Relaxed structures: LiLaPbP2

Biaxial strain was applied to LiLaPbP2 in the (001) plane. Positive strain is tensile. Indices refer to the conventional cell of the ordered crystal (Pmmm). On the tetragonal axes of the simpler crystal in which Li and Pb aren't told apart, (001) is of the type {001}. The atoms and the rest of the lattice relaxed, so that the only stress is the imposed one.

LiLaPbP2 (Pmmm), -0.75% biaxial strain in the (001) plane, relaxed in PBE (GPAW):
{"group": "Pmmm", "cell": {"a": 4.054, "b": 4.145, "c": 6.535}, "sites": [["La", "1d", 0.5, 0, 0.5], ["Li", "1f", 0.5, 0.5, 0], ["P", "2r", 0, 0.5, 0.3248], ["Pb", "1a", 0, 0, 0]]}

LiLaPbP2 (Pmmm), -1.5% biaxial strain in the (001) plane, relaxed in PBE (GPAW):
{"group": "Pmmm", "cell": {"a": 4.023, "b": 4.114, "c": 6.561}, "sites": [["La", "1d", 0.5, 0, 0.5], ["Li", "1f", 0.5, 0.5, 0], ["P", "2r", 0, 0.5, 0.3249], ["Pb", "1a", 0, 0, 0]]}

LiLaPbP2 (Pmmm), -2.25% biaxial strain in the (001) plane, relaxed in PBE (GPAW):
{"group": "Pmmm", "cell": {"a": 3.993, "b": 4.083, "c": 6.589}, "sites": [["La", "1d", 0.5, 0, 0.5], ["Li", "1f", 0.5, 0.5, 0], ["P", "2r", 0, 0.5, 0.325], ["Pb", "1a", 0, 0, 0]]}

LiLaPbP2 (Pmmm), -2.25% biaxial strain in the (001) plane, other dimensions held, relaxed in PBE (GPAW):
{"group": "Pmmm", "cell": {"a": 3.993, "b": 4.083, "c": 6.509}, "sites": [["La", "1d", 0.5, 0, 0.5], ["Li", "1f", 0.5, 0.5, 0], ["P", "2r", 0, 0.5, 0.324], ["Pb", "1a", 0, 0, 0]]}
